Relaxed surfaces of Cs4Cd5MgTe2S6 (P21)

Miller indices refer to the conventional cell with roughly a = 12.0 Å, b = 6.3 Å, c = 14.6 Å, beta = 90.2°. A slab's termination, or an adsorbate's site, needn't be the most stable one. Unless it was free, the lattice is the bulk crystal's, which may come from another functional.

A (001) slab (10 Cd, 8 Cs, 2 Mg, 12 S and 4 Te atoms), relaxed in r2SCAN+rVV10:
36
Lattice="6.3402 0 0 0 12.0759 0 0 0 31.0888" pbc="T T F"
Cs 4.975 4.269 8.587
Cs 4.428 10.39 8.93
Te 1.808 4.679 10.151
S 5.096 7.427 10.397
S 1.303 10.888 10.397
S 4.594 1.426 10.513
Mg 0.043 0.454 11.802
Cd 0.232 9.04 11.781
Cd 3.245 6.595 11.854
Cd 3.053 11.907 11.937
Cd 3.218 3.044 11.962
Cd 0.015 5.741 11.993
S 1.65 1.517 13.324
S 4.53 4.736 13.398
S 1.458 7.468 13.377
Te 4.917 10.605 13.489
Cs 1.534 4.581 15.431
Cs 4.867 1.736 15.471
Cs 1.697 10.34 15.618
Cs 4.704 7.494 15.658
Te 1.747 1.471 17.6
S 4.628 4.608 17.711
S 1.36 7.34 17.69
S 4.82 10.559 17.765
Cd 3.185 6.335 19.095
Cd 0.048 9.032 19.126
Cd 6.223 0.169 19.151
Cd 0.075 5.481 19.235
Cd 3.402 3.036 19.308
Mg 3.214 11.622 19.287
S 1.424 10.65 20.576
S 4.473 1.188 20.692
S 1.926 4.648 20.692
Te 4.978 7.397 20.938
Cs 1.258 1.685 22.159
Cs 1.805 7.807 22.501

A (001) slab (10 Cd, 8 Cs, 2 Mg, 12 S and 4 Te atoms), relaxed in r2SCAN+rVV10:
36
Lattice="6.3402 0 0 0 12.0759 0 0 0 31.0932" pbc="T T F"
Cs 4.974 1.708 8.571
Cs 4.483 7.751 8.94
Te 1.804 1.316 10.147
S 4.494 4.597 10.423
S 1.329 7.307 10.368
S 4.98 10.692 10.501
Cd 0.018 5.489 11.807
Cd 0.236 9.105 11.797
Cd 3.203 2.977 11.931
Cd 3.032 6.243 11.916
Mg 3.257 11.639 11.916
Cd 0.021 0.261 11.989
S 1.536 10.675 13.347
S 4.495 1.257 13.36
S 1.736 4.497 13.382
Te 4.921 7.499 13.493
Cs 1.561 1.446 15.445
Cs 4.88 4.277 15.468
Cs 1.71 7.783 15.625
Cs 4.731 10.613 15.648
Te 1.751 4.561 17.6
S 4.706 1.385 17.746
S 4.907 7.563 17.711
S 1.325 10.803 17.733
Cd 3.191 11.799 19.104
Mg 0.087 0.42 19.177
Cd 6.202 5.817 19.177
Cd 0.032 9.082 19.162
Cd 3.406 2.955 19.296
Cd 3.188 6.571 19.286
S 1.81 1.368 20.592
S 4.499 4.753 20.726
S 1.324 7.463 20.67
Te 4.974 10.744 20.946
Cs 1.313 4.309 22.153
Cs 1.804 10.352 22.523
